Relaxed structures from a DFT study of anatase TiO2 with 2 In for Ti and 2 interstitial Li in 8 formula units; lowest arrangement found, stress-free

They can include metastable forms, forms that only their symmetry keeps from distorting, and reference structures, such as a clean host or a free molecule. Many lattices were held, and may come from another functional. Learned potentials proposed many of the starting structures, and made any amorphous part.

A crystal, started in the anatase structure (2 In, 2 Li, 16 O and 6 Ti atoms), loosely relaxed in PBEsol with the lattice free:
26
Lattice="3.9763 3.9211 -0.0243 3.9244 -3.8693 0.0233 0.0009 0.0588 -9.6919" pbc="T T T"
O 4.114 2.134 -9.39
O 3.732 -1.948 -9.272
O 3.921 -3.718 -7.739
O 3.972 -0.065 -7.612
Ti 3.892 -1.868 -7.183
In 3.952 2.029 -7.234
O 2.061 -1.916 -6.651
O 5.801 -1.937 -6.687
O 3.926 -1.801 -5.066
O 3.973 1.917 -5.035
Ti 5.753 -1.905 -4.823
Ti 5.813 2.003 -4.77
O 5.891 0.048 -4.463
O 1.973 0.037 -4.439
Li 3.933 0.064 -4.416
O 1.988 -1.935 -2.779
O 5.908 -1.869 -2.819
Ti 6.177 0.046 -2.502
Ti 2.069 0.122 -2.466
O 3.887 0.054 -2.291
O 0.035 0.015 -2.158
O 6.028 0.075 -0.586
O 1.873 0.026 -0.529
Li 1.941 -1.911 -0.335
In 3.975 0.012 -0.068
Ti 3.934 -3.843 0

A crystal, started in the anatase structure (InLiTi3O8), loosely relaxed in PBEsol with the lattice free:
{"group": "P-1", "cell": {"a": 5.482, "b": 5.623, "c": 9.651, "alpha": 90.03, "beta": 90.31, "gamma": 90.06}, "sites": [["In", "2i", 0.1287, 0.3767, 0.13], ["Li", "2i", 0.1212, 0.8764, 0.1677], ["O", "2i", 0.1218, 0.34, 0.9087], ["O", "2i", 0.127, 0.3743, 0.3549], ["O", "2i", 0.1287, 0.877, 0.4114], ["O", "2i", 0.135, 0.8859, 0.8158], ["O", "2i", 0.364, 0.0883, 0.0808], ["O", "2i", 0.3712, 0.1212, 0.6539], ["O", "2i", 0.3739, 0.6218, 0.5834], ["O", "2i", 0.384, 0.6447, 0.182], ["Ti", "2i", 0.1057, 0.8442, 0.6093], ["Ti", "2i", 0.3733, 0.1152, 0.8664], ["Ti", "2i", 0.4086, 0.6469, 0.3835]]}

A crystal, started in the anatase structure (2 In, 2 Li, 16 O and 6 Ti atoms), loosely relaxed in PBEsol with the lattice free:
26
Lattice="3.8608 3.9236 0.0177 3.9117 -3.9746 0.0214 -0.0484 0.0042 -9.7304" pbc="T T T"
In 3.839 -0.079 -9.594
Ti 3.818 3.881 -9.592
O 3.904 -2.121 -9.086
O 3.877 2.013 -9.123
O 3.848 3.877 -7.53
O 3.87 0.002 -7.358
Ti 3.884 1.83 -7.251
Ti 3.892 -2.238 -7.23
O 1.957 -2.011 -6.842
O 1.914 1.922 -6.835
Li 3.903 -0.022 -5.271
O 3.88 -1.993 -5.201
O 3.869 1.93 -5.182
Ti 5.812 -1.922 -4.911
Ti 1.949 -1.837 -4.916
O 5.737 -0.081 -4.602
O 2.036 -0.026 -4.605
O 1.88 -1.894 -2.965
O 1.951 1.825 -2.959
Li 3.848 1.919 -2.553
Ti 1.915 -0.019 -2.412
In 5.834 -0.044 -2.412
O 3.779 0.077 -2.038
O 3.944 3.743 -1.964
O 1.848 -0.017 -0.452
O 5.974 -0.059 -0.279

A crystal, started in the anatase structure (2 In, 2 Li, 16 O and 6 Ti atoms), relaxed in PBEsol with the lattice free:
26
Lattice="3.9156 3.9721 0.0258 3.865 -3.9215 0.0102 -0.0447 -0.0195 -9.7161" pbc="T T T"
In 3.834 -0.016 -9.594
Ti 7.727 0.034 -9.569
O 3.861 -2.062 -9.073
O 3.904 2.069 -9.13
O 3.9 3.928 -7.517
O 3.87 0.052 -7.355
Ti 3.903 1.879 -7.267
Ti 3.858 -2.185 -7.211
O 1.927 -1.984 -6.846
O 1.924 1.953 -6.834
Li 3.887 0.031 -5.269
O 3.847 -1.931 -5.164
O 3.884 1.991 -5.212
Ti 1.879 -1.789 -4.925
Ti 5.835 -1.825 -4.923
O 2.013 0.014 -4.618
O 5.727 0.006 -4.606
O 1.906 -1.864 -2.976
O 1.901 1.849 -2.967
Li 3.845 -1.968 -2.69
Ti 1.905 0.003 -2.411
In 5.821 0.021 -2.413
O 3.769 -0.16 -2.052
O 3.933 -3.759 -1.984
O 1.837 0.007 -0.459
O 5.966 0.034 -0.284

A crystal, started in the anatase structure (2 In, 2 Li, 16 O and 6 Ti atoms), relaxed in r2SCAN+rVV10 with the lattice free:
26
Lattice="3.9198 3.9682 0.0303 3.8715 -3.92 0.0088 -0.0488 -0.0269 -9.6659" pbc="T T T"
In 3.833 -0.029 -9.545
Ti 7.727 0.023 -9.523
O 3.901 2.053 -9.095
O 3.863 -2.069 -9.038
O 3.902 3.918 -7.47
O 3.875 0.042 -7.309
Ti 3.866 -2.183 -7.176
Ti 3.908 1.875 -7.233
O 1.93 -1.984 -6.817
O 1.925 1.946 -6.803
Li 3.888 0.025 -5.235
O 3.886 1.982 -5.177
O 3.851 -1.936 -5.119
Ti 1.874 -1.798 -4.894
Ti 5.844 -1.83 -4.89
O 2.015 0.01 -4.594
O 5.729 0.004 -4.586
O 1.903 -1.867 -2.945
O 1.911 1.852 -2.935
Li 3.851 -1.97 -2.71
Ti 1.91 0.003 -2.386
In 5.828 0.019 -2.393
O 3.779 -0.169 -2.055
O 3.935 -3.754 -1.99
O 1.842 0.003 -0.443
O 5.967 0.03 -0.265

A crystal, started in the anatase structure (2 In, 2 Li, 16 O and 6 Ti atoms), relaxed in LDA with the lattice free:
26
Lattice="3.8835 3.9186 0.0303 3.834 -3.8693 0.0094 -0.0492 -0.0258 -9.6457" pbc="T T T"
In 3.794 -0.019 -9.527
Ti 7.66 0.029 -9.497
O 3.869 2.029 -9.061
O 3.827 -2.036 -9.013
O 3.867 3.868 -7.458
O 3.836 0.027 -7.288
Ti 3.829 -2.134 -7.159
Ti 3.867 1.863 -7.209
O 1.908 -1.961 -6.798
O 1.91 1.921 -6.787
Li 3.849 0.022 -5.229
O 3.849 1.963 -5.171
O 3.816 -1.916 -5.124
Ti 1.859 -1.801 -4.892
Ti 5.782 -1.823 -4.884
O 2.003 0.013 -4.573
O 5.671 0.017 -4.574
O 1.892 -1.846 -2.951
O 1.879 1.833 -2.944
Li 3.811 -1.942 -2.679
Ti 1.89 -0.001 -2.398
In 5.773 0.018 -2.386
O 3.899 -3.704 -1.966
O 3.737 -0.159 -2.041
O 1.823 0.006 -0.455
O 5.912 0.031 -0.274
